Relaxed point defects in BeO (P42/mnm)

Each is one defect in a periodic cell, named by the atoms that it adds and removes. Nearby atoms may have rearranged, and its site needn't be the most stable one. Unless it was free, the lattice is the bulk crystal's, which may come from another functional.

One interstitial Ne atom (Be64NeO64), loosely relaxed in r2SCAN:
129
Lattice="0 9.2079 -5.3671 9.2079 0 -5.3671 -9.2079 0 -5.3671" pbc="T T T"
Be -0.867 8.365 -14.75
O 0.676 8.108 -14.735
Be 1.439 7.649 -13.428
O -1.486 7.771 -13.398
Be -0.802 3.815 -12.082
O 0.862 3.778 -12.1
Be 0.795 5.411 -12.076
O -0.877 5.484 -12.077
O 0.865 8.328 -12.085
O 5.462 8.335 -12.089
Be -5.364 8.353 -12.07
O -3.712 8.353 -12.083
Be -0.809 8.406 -12.082
Be 3.794 8.415 -12.101
O 1.248 1.607 -10.765
Be 1.465 3.167 -10.751
O -5.845 7.591 -10.769
O 3.166 7.784 -10.75
O 7.726 7.77 -10.753
O -1.433 3.17 -10.738
O 3.155 3.239 -10.747
O -3.172 6.035 -10.739
O 1.429 6.047 -10.733
Be -1.503 6.108 -10.737
Be 3.101 6.114 -10.74
Be -3.082 7.705 -10.748
Be 1.5 7.712 -10.735
Be 6.08 7.699 -10.744
O -1.422 7.775 -10.733
Ne -6.894 9.204 -9.985
O -0.923 0.858 -9.388
Be 0.66 0.99 -9.413
O -3.728 3.724 -9.395
O 5.474 3.733 -9.392
Be -5.4 3.779 -9.388
Be -0.808 3.815 -9.395
O 0.861 3.776 -9.381
Be 3.805 3.824 -9.386
O -5.468 5.428 -9.381
Be -3.797 5.389 -9.395
Be 0.795 5.425 -9.388
Be 5.401 5.401 -9.394
O -0.877 5.48 -9.395
O 3.736 5.487 -9.399
Be -5.26 8.192 -9.413
O -3.684 8.348 -9.388
O 0.877 8.34 -9.382
O 5.458 8.334 -9.399
Be -0.792 8.409 -9.391
Be 3.795 8.406 -9.398
O 1.433 1.434 -8.09
Be 3.166 1.561 -8.061
Be -7.709 3.106 -8.05
Be -3.108 3.102 -8.051
Be 1.502 3.119 -8.058
Be 6.119 3.099 -8.05
O -1.439 3.168 -8.054
O -3.167 6.038 -8.055
O 6.024 6.029 -8.053
Be -6.111 6.084 -8.057
Be -1.498 6.103 -8.052
Be 3.103 6.098 -8.051
Be 6.089 7.701 -8.053
O -6.037 7.77 -8.09
O -3.187 1.437 -8.049
Be -6.112 1.492 -8.031
Be -1.531 1.499 -8.042
O -6.036 3.161 -8.043
O 3.149 3.21 -8.044
O -7.759 5.999 -8.045
O 1.43 6.044 -8.043
Be 7.692 6.106 -8.05
Be -3.073 7.707 -8.042
Be 1.508 7.713 -8.032
O -1.418 7.769 -8.049
O 3.177 7.772 -8.05
Be -3.79 0.796 -6.703
Be 0.81 0.792 -6.734
Be 5.412 0.799 -6.716
O -5.478 0.868 -6.67
O -0.858 0.87 -6.723
O 3.739 0.878 -6.717
O -3.737 3.738 -6.711
O 0.859 3.717 -6.714
O 5.479 3.72 -6.71
Be -5.406 3.834 -6.723
Be -0.805 3.798 -6.713
Be 3.806 3.793 -6.709
Be -3.801 5.407 -6.713
Be 0.8 5.372 -6.723
O 3.74 5.425 -6.734
Be 5.403 5.39 -6.714
O -5.465 5.489 -6.716
O -0.868 5.468 -6.711
O 0.874 8.337 -6.67
Be -0.815 8.41 -6.703
O -3.122 1.434 -5.386
O 1.436 1.422 -5.383
O 6.025 1.43 -5.366
Be -1.477 1.505 -5.377
Be 3.102 1.494 -5.368
Be 7.685 1.501 -5.38
Be -5.937 1.649 -5.353
Be -3.091 3.105 -5.369
Be 1.502 3.091 -5.373
Be 6.106 3.096 -5.37
O -1.426 3.177 -5.37
O 3.173 3.158 -5.366
O -3.18 6.028 -5.37
O 1.444 5.971 -5.379
Be 3.136 6.035 -5.385
Be -1.515 6.099 -5.37
Be 1.327 7.559 -5.352
Be -3.742 0.844 -4.015
Be 0.809 0.799 -4.03
Be 5.395 0.797 -4.024
O -0.854 0.871 -4.031
O 3.726 0.865 -4.016
O -5.278 1.119 -4
O 0.867 3.719 -4.031
Be -0.799 3.803 -4.028
Be 0.797 5.38 -4.018
O -0.871 5.472 -4.025
O -3.117 1.433 -2.662
O 1.427 1.433 -2.681
Be -1.486 1.504 -2.685
O -1.421 3.177 -2.687
O -0.891 0.853 -1.348
Be 0.762 0.851 -1.334

One interstitial Ne atom (Be64NeO64, charge +2), relaxed in r2SCAN:
129
Lattice="0 9.2079 -5.3671 9.2079 0 -5.3671 -9.2079 0 -5.3671" pbc="T T T"
O 0.777 8.222 -14.771
Be -0.831 8.368 -14.772
Be 1.456 7.615 -13.418
O -1.456 7.768 -13.419
O 0.843 3.726 -12.094
Be -0.813 3.789 -12.088
Be 0.779 5.384 -12.073
O -0.881 5.472 -12.079
O -3.739 8.336 -12.089
O 0.879 8.323 -12.104
O 5.469 8.335 -12.086
Be -5.394 8.37 -12.076
Be -0.791 8.399 -12.093
Be 3.815 8.368 -12.099
O 3.118 3.295 -10.77
O -6.008 7.615 -10.786
Be -3.084 7.725 -10.768
O 1.444 1.47 -10.734
Be 1.453 3.139 -10.747
O -1.443 3.169 -10.744
O -3.179 6.046 -10.741
O 1.433 6.032 -10.749
Be -1.509 6.103 -10.744
Be 3.095 6.1 -10.744
Be 1.505 7.705 -10.748
Be 6.096 7.708 -10.745
O -1.439 7.79 -10.743
O 3.172 7.777 -10.748
O -0.879 0.865 -9.404
Be 0.735 0.858 -9.404
O -3.734 3.725 -9.404
O 5.463 3.719 -9.404
Be -5.39 3.766 -9.405
Be -0.819 3.803 -9.404
O 0.838 3.751 -9.405
Be 3.805 3.836 -9.404
Be -3.774 5.373 -9.404
Be 0.791 5.419 -9.404
Be 5.404 5.421 -9.404
O -5.463 5.48 -9.405
O -0.881 5.485 -9.404
O 3.748 5.503 -9.404
Be -5.253 7.723 -9.403
O -3.804 8.345 -9.404
O 0.875 8.33 -9.404
O 5.469 8.328 -9.404
Be -0.78 8.408 -9.405
Be 3.808 8.396 -9.405
Ne -6.538 9.2 -9.39
O -3.173 1.421 -8.063
Be -1.514 1.486 -8.057
O 1.44 1.474 -8.075
Be -3.103 3.087 -8.062
Be 1.451 3.14 -8.061
Be 6.125 3.094 -8.056
O -6.036 3.169 -8.064
O -1.443 3.169 -8.064
O -7.795 5.969 -8.058
O -3.18 6.046 -8.067
O 1.432 6.033 -8.06
O 6.036 6.026 -8.061
Be -1.51 6.103 -8.064
Be 3.095 6.101 -8.064
Be 7.699 6.085 -8.061
Be 1.506 7.705 -8.061
Be 6.096 7.707 -8.063
O -1.439 7.79 -8.066
O 3.172 7.779 -8.06
Be 3.135 1.65 -8.028
O 3.117 3.297 -8.039
Be -6.154 5.987 -8.018
O -6.004 7.607 -8.018
Be -3.083 7.725 -8.04
O 3.741 0.877 -6.768
Be -3.785 0.793 -6.715
Be 0.822 0.8 -6.731
Be 5.422 0.792 -6.726
O -5.465 0.877 -6.677
O -0.841 0.868 -6.734
O -3.735 3.72 -6.722
O 0.844 3.727 -6.714
O 5.473 3.721 -6.72
Be -5.386 3.802 -6.744
Be -0.812 3.791 -6.721
Be 3.821 3.806 -6.698
O -5.464 5.446 -6.702
Be -3.794 5.399 -6.719
Be 0.779 5.385 -6.735
O 3.744 5.449 -6.738
Be 5.414 5.399 -6.722
O -0.881 5.473 -6.729
O 0.878 8.323 -6.706
Be -0.791 8.401 -6.716
O -3.105 1.413 -5.398
O 1.451 1.418 -5.387
O 6.036 1.422 -5.379
Be -1.465 1.491 -5.386
Be 3.106 1.484 -5.386
Be 7.694 1.487 -5.385
Be -6.073 1.645 -5.415
Be -3.083 3.094 -5.385
Be 1.492 3.087 -5.38
Be 6.104 3.087 -5.379
O -1.431 3.173 -5.379
O 3.171 3.169 -5.379
O -3.172 6.026 -5.38
O 1.413 5.969 -5.383
Be 3.055 5.992 -5.424
Be -1.51 6.086 -5.38
Be 1.456 7.617 -5.389
O -1.456 7.768 -5.391
Be 0.823 0.792 -4.037
Be 5.406 0.791 -4.038
Be -3.754 0.872 -4.038
O -0.837 0.875 -4.037
O 3.741 0.867 -4.038
O -5.24 1.488 -4.039
O 0.859 3.703 -4.037
Be -0.799 3.78 -4.037
Be 0.776 5.359 -4.037
O -0.878 5.464 -4.037
O -3.106 1.413 -2.677
O 1.452 1.418 -2.687
Be -1.466 1.491 -2.689
Be 3.107 1.484 -2.69
Be 1.492 3.087 -2.694
O -1.431 3.173 -2.696
Be 0.821 0.799 -1.344
O -0.841 0.869 -1.341

One interstitial Ne atom (Be64NeO64, charge +1, atomic moments summing to 0.8 μB), relaxed in r2SCAN:
129
Lattice="0 9.2079 -5.3671 9.2079 0 -5.3671 -9.2079 0 -5.3671" pbc="T T T"
O 0.789 8.246 -14.771
Be -0.829 8.381 -14.771
Be 1.451 7.618 -13.425
O -1.45 7.769 -13.42
O 0.845 3.723 -12.093
Be -0.817 3.804 -12.087
Be 0.775 5.381 -12.074
O -0.883 5.474 -12.081
O -3.737 8.33 -12.093
O 0.878 8.319 -12.103
O 5.471 8.33 -12.082
Be -5.395 8.375 -12.078
Be -0.798 8.41 -12.095
Be 3.812 8.375 -12.097
O 3.127 3.276 -10.769
O -6.002 7.616 -10.786
Be -3.08 7.707 -10.776
O 3.173 7.779 -10.75
O 1.44 1.466 -10.739
Be 1.451 3.134 -10.745
O -1.442 3.169 -10.745
O -3.178 6.039 -10.743
O 1.431 6.029 -10.748
Be -1.504 6.111 -10.745
Be 3.101 6.11 -10.742
Be 1.507 7.699 -10.748
Be 6.103 7.693 -10.74
O -1.44 7.789 -10.743
Be 0.738 0.832 -9.404
O -0.877 0.867 -9.405
O -3.734 3.72 -9.404
O 5.458 3.713 -9.404
Be -5.39 3.774 -9.404
Be -0.823 3.814 -9.404
O 0.839 3.75 -9.405
Be 3.787 3.868 -9.404
Be -3.771 5.364 -9.404
Be 0.786 5.416 -9.404
Be 5.405 5.41 -9.404
O -5.462 5.489 -9.404
O -0.884 5.486 -9.404
O 3.744 5.498 -9.404
Be -5.248 7.7 -9.404
O -3.799 8.332 -9.404
O 0.874 8.326 -9.404
O 5.468 8.325 -9.404
Be -0.785 8.414 -9.404
Be 3.803 8.401 -9.404
O -3.173 1.416 -8.06
Be -1.507 1.499 -8.061
O 1.439 1.468 -8.069
Be -3.101 3.081 -8.06
Be 1.45 3.135 -8.064
Be 6.122 3.091 -8.058
O -6.036 3.171 -8.063
O -1.442 3.168 -8.064
O -7.797 5.973 -8.057
O -3.179 6.039 -8.065
O 1.431 6.029 -8.06
O 6.034 6.022 -8.061
Be -1.504 6.111 -8.063
Be 3.101 6.11 -8.066
Be 7.698 6.099 -8.061
Be 1.507 7.699 -8.06
Be 6.103 7.693 -8.068
O -1.44 7.789 -8.065
O 3.172 7.78 -8.058
Be 3.109 1.68 -7.98
O 3.125 3.278 -8.039
Be -6.152 5.999 -8.01
O -6.001 7.614 -8.021
Be -3.08 7.707 -8.031
O 3.735 0.877 -6.764
Be -3.788 0.784 -6.718
Be 0.813 0.792 -6.731
Be 5.419 0.784 -6.723
O -5.472 0.877 -6.678
O -0.845 0.869 -6.732
O -3.731 3.716 -6.72
O 0.845 3.724 -6.715
O 5.476 3.717 -6.721
Be -5.391 3.823 -6.738
Be -0.817 3.804 -6.721
Be 3.816 3.824 -6.704
O -5.466 5.448 -6.701
Be -3.799 5.393 -6.716
Be 0.775 5.381 -6.735
O 3.742 5.45 -6.74
Be 5.409 5.393 -6.725
O -0.883 5.474 -6.727
O 0.878 8.318 -6.706
Be -0.798 8.41 -6.714
Be -6.099 1.678 -5.462
O -3.107 1.401 -5.394
O 1.447 1.415 -5.386
O 6.035 1.416 -5.381
Be -1.459 1.506 -5.388
Be 3.105 1.492 -5.378
Be 7.701 1.499 -5.381
Be -3.086 3.092 -5.383
Be 1.491 3.086 -5.381
Be 6.107 3.081 -5.382
O -1.434 3.175 -5.378
O 3.171 3.172 -5.378
O -3.175 6.022 -5.38
O 1.411 5.973 -5.384
Be 3.056 6 -5.431
Be -1.51 6.099 -5.38
Be 1.451 7.618 -5.383
O -1.45 7.77 -5.388
Ne -6.498 0.015 -4.032
Be -3.69 0.818 -4.037
Be 0.817 0.786 -4.037
Be 5.407 0.784 -4.037
O -0.844 0.875 -4.037
O 3.739 0.866 -4.038
O -5.22 1.469 -4.038
O 0.859 3.702 -4.037
Be -0.806 3.796 -4.037
Be 0.773 5.359 -4.037
O -0.879 5.465 -4.037
O -3.108 1.401 -2.681
O 1.448 1.415 -2.688
Be -1.46 1.506 -2.686
Be 3.105 1.492 -2.697
Be 1.491 3.086 -2.694
O -1.434 3.176 -2.696
Be 0.814 0.791 -1.344
O -0.845 0.87 -1.342
